Relaxed structures: Sc5As4Se

Films of Sc5As4Se with (110) faces were cut to different thicknesses. Each has the bulk's composition, and bare surfaces. Indices refer to the conventional cell of the ordered crystal (I4/m). On the cubic axes of the simpler crystal in which As and Se aren't told apart, (110) is of the type {210}. The in-plane lattice was held at the bulk's, and all atoms relaxed.

Sc5As4Se (I4/m), relaxed in PBEsol:
{"group": "I4/m", "cell": {"a": 8.55, "c": 5.407}, "sites": [["As", "8h", 0.1013, 0.7012, 0], ["Sc", "2a", 0, 0, 0], ["Sc", "8h", 0.1018, 0.695, 0.5], ["Se", "2b", 0, 0, 0.5]]}

Sc5As4Se (I4/m), relaxed in r2SCAN+D3(BJ)-ATM:
{"group": "I4/m", "cell": {"a": 8.613, "c": 5.445}, "sites": [["As", "8h", 0.1015, 0.7014, 0], ["Sc", "2a", 0, 0, 0], ["Sc", "8h", 0.1022, 0.694, 0.5], ["Se", "2b", 0, 0, 0.5]]}

The (110) surface of Sc5As4Se (I4/m), 6.0 Å film, relaxed in r2SCAN:
10
Lattice="6.7014 0.001 0 -2.2325 4.9928 0 0 0 17.919" pbc="T T F"
As 0.005 2.998 6.436
Sc 1.276 0.57 6.706
As 3.433 1.535 7.609
Sc 2.048 3.911 7.855
Se 0 0 8.959
Sc -1.116 2.496 8.959
Sc 2.421 1.082 10.064
As 1.036 3.459 10.309
Sc 3.193 4.423 11.213
As 4.464 1.996 11.483

The (110) surface of Sc5As4Se (I4/m), 6.0 Å film, relaxed in PBEsol:
10
Lattice="6.6227 -0.0001 0 -2.207 4.9359 0 0 0 17.919" pbc="T T F"
As -0.011 2.956 6.462
Sc 1.243 0.556 6.728
As 3.402 1.521 7.594
Sc 2.03 3.869 7.88
Se 0 0 8.959
Sc -1.104 2.468 8.959
Sc 2.386 1.067 10.039
As 1.014 3.415 10.325
Sc 3.173 4.38 11.191
As 4.427 1.979 11.457

The (110) surface of Sc5As4Se (I4/m), 6.0 Å film, relaxed in r2SCAN+D3(BJ)-ATM:
10
Lattice="6.6711 0.0008 0 -2.2225 4.9705 0 0 0 17.919" pbc="T T F"
As 0 2.982 6.437
Sc 1.264 0.565 6.705
As 3.419 1.529 7.609
Sc 2.043 3.896 7.857
Se 0 0 8.959
Sc -1.111 2.485 8.959
Sc 2.406 1.076 10.062
As 1.03 3.443 10.31
Sc 3.185 4.406 11.214
As 4.448 1.989 11.482

The (110) surface of Sc5As4Se (I4/m), 12.1 Å film, relaxed in r2SCAN:
20
Lattice="6.7014 0.001 0 -2.2325 4.9928 0 0 0 23.9651" pbc="T T F"
As 0.049 3.017 6.372
Sc 1.302 0.582 6.674
As 3.415 1.527 7.667
Sc 2.076 3.924 7.827
Sc -1.096 2.505 8.852
Se 4.447 4.984 8.877
Sc 2.282 1.02 10.203
As 1.102 3.488 10.18
As 4.493 2.009 11.349
Sc 3.352 4.494 11.414
As 1.092 0.488 12.616
Sc 0.001 2.996 12.551
Sc 3.304 1.477 13.763
As 2.25 4.002 13.785
Se -1.095 2.506 15.088
Sc 4.449 4.985 15.113
Sc 1.277 3.566 16.138
As 2.17 0.97 16.298
Sc 4.284 1.915 17.291
As 3.304 4.473 17.593

The (110) surface of Sc5As4Se (I4/m), 12.1 Å film, relaxed in PBEsol:
20
Lattice="6.6227 -0.0001 0 -2.207 4.9359 0 0 0 23.9651" pbc="T T F"
As 0.03 2.975 6.431
Sc 1.265 0.566 6.735
As 3.381 1.512 7.697
Sc 2.06 3.882 7.871
Sc -1.081 2.478 8.903
Se 4.39 4.924 8.925
Sc 2.242 1.002 10.212
As 1.091 3.449 10.205
As 4.435 1.983 11.357
Sc 3.315 4.444 11.41
As 1.085 0.485 12.608
Sc -0.003 2.96 12.555
Sc 3.277 1.465 13.753
As 2.221 3.955 13.76
Se -1.078 2.479 15.04
Sc 4.393 4.926 15.062
Sc 1.252 3.521 16.095
As 2.138 0.956 16.268
Sc 4.254 1.902 17.23
As 3.283 4.429 17.534

The (110) surface of Sc5As4Se (I4/m), 12.1 Å film, relaxed in r2SCAN+D3(BJ)-ATM:
20
Lattice="6.6711 0.0008 0 -2.2225 4.9705 0 0 0 23.9651" pbc="T T F"
As 0.041 3.001 6.385
Sc 1.289 0.576 6.687
As 3.401 1.521 7.678
Sc 2.07 3.908 7.838
Sc -1.092 2.494 8.869
Se 4.426 4.961 8.893
Sc 2.269 1.014 10.207
As 1.098 3.473 10.187
As 4.472 1.999 11.353
Sc 3.337 4.474 11.414
As 1.088 0.487 12.612
Sc 0.001 2.982 12.551
Sc 3.291 1.472 13.758
As 2.239 3.983 13.778
Se -1.089 2.495 15.072
Sc 4.429 4.963 15.096
Sc 1.268 3.549 16.128
As 2.159 0.966 16.287
Sc 4.271 1.91 17.278
As 3.296 4.456 17.58

The (110) surface of Sc5As4Se (I4/m), 18.1 Å film, relaxed in r2SCAN:
30
Lattice="6.7014 0.001 0 -2.2325 4.9928 0 0 0 30.0112" pbc="T T F"
As 0.05 3.018 6.342
Sc 1.303 0.583 6.646
As 3.419 1.529 7.63
Sc 2.083 3.927 7.794
Sc -1.089 2.508 8.816
Se 4.446 4.983 8.851
Sc 2.295 1.026 10.165
As 1.108 3.491 10.151
As 4.5 2.012 11.312
Sc 3.334 4.486 11.417
Sc 0.008 2.999 12.537
As 1.106 0.495 12.555
Sc 3.309 1.48 13.755
As 2.236 3.995 13.81
Sc 0 0 15.006
Se -1.116 2.496 15.006
As 2.233 0.998 16.201
Sc 1.16 3.514 16.256
Sc 4.461 1.995 17.474
As 3.363 4.499 17.456
Sc 1.135 0.507 18.594
As -0.031 2.981 18.699
Sc 2.174 3.967 19.846
As 3.361 1.503 19.861
Se 0.023 0.01 21.16
Sc 5.558 2.485 21.196
Sc 2.386 1.067 22.218
As 1.05 3.465 22.381
Sc 3.166 4.411 23.365
As 4.419 1.976 23.67

The (110) surface of Sc5As4Se (I4/m), 18.1 Å film, relaxed in PBEsol:
30
Lattice="6.6227 -0.0001 0 -2.207 4.9359 0 0 0 30.0112" pbc="T T F"
As 0.03 2.975 6.437
Sc 1.267 0.566 6.745
As 3.386 1.514 7.695
Sc 2.067 3.885 7.874
Sc -1.073 2.482 8.902
Se 4.389 4.924 8.94
Sc 2.258 1.01 10.211
As 1.097 3.452 10.212
As 4.446 1.988 11.354
Sc 3.299 4.436 11.45
As 1.098 0.491 12.583
Sc 0.006 2.964 12.578
Sc 3.283 1.468 13.772
As 2.209 3.949 13.825
Sc 0 0 15.006
Se -1.104 2.468 15.006
As 2.206 0.987 16.186
Sc 1.133 3.468 16.239
Sc 4.41 1.972 17.434
As 3.318 4.445 17.428
Sc 1.117 0.499 18.561
As -0.03 2.948 18.657
As 3.319 1.484 19.799
Sc 2.158 3.926 19.801
Se 0.027 0.012 21.071
Sc 5.489 2.454 21.109
Sc 2.349 1.05 22.137
As 1.03 3.422 22.316
Sc 3.149 4.369 23.266
As 4.386 1.961 23.574

The (110) surface of Sc5As4Se (I4/m), 18.1 Å film, relaxed in r2SCAN+D3(BJ)-ATM:
30
Lattice="6.6711 0.0008 0 -2.2225 4.9705 0 0 0 30.0112" pbc="T T F"
As 0.042 3.001 6.368
Sc 1.289 0.577 6.672
As 3.404 1.522 7.653
Sc 2.076 3.91 7.817
Sc -1.085 2.497 8.845
Se 4.425 4.961 8.882
Sc 2.282 1.021 10.182
As 1.103 3.475 10.17
As 4.48 2.003 11.328
Sc 3.32 4.466 11.429
Sc 0.008 2.986 12.549
As 1.102 0.493 12.565
Sc 3.297 1.474 13.76
As 2.226 3.977 13.815
Sc 0 0 15.006
Se -1.111 2.485 15.006
As 2.223 0.994 16.196
Sc 1.152 3.497 16.251
As 3.347 4.479 17.446
Sc 4.44 1.985 17.462
Sc 1.129 0.505 18.582
As -0.031 2.968 18.683
As 3.345 1.496 19.841
Sc 2.166 3.951 19.829
Se 0.024 0.011 21.129
Sc 5.534 2.474 21.166
Sc 2.373 1.061 22.194
As 1.044 3.449 22.358
Sc 3.159 4.395 23.339
As 4.407 1.97 23.643
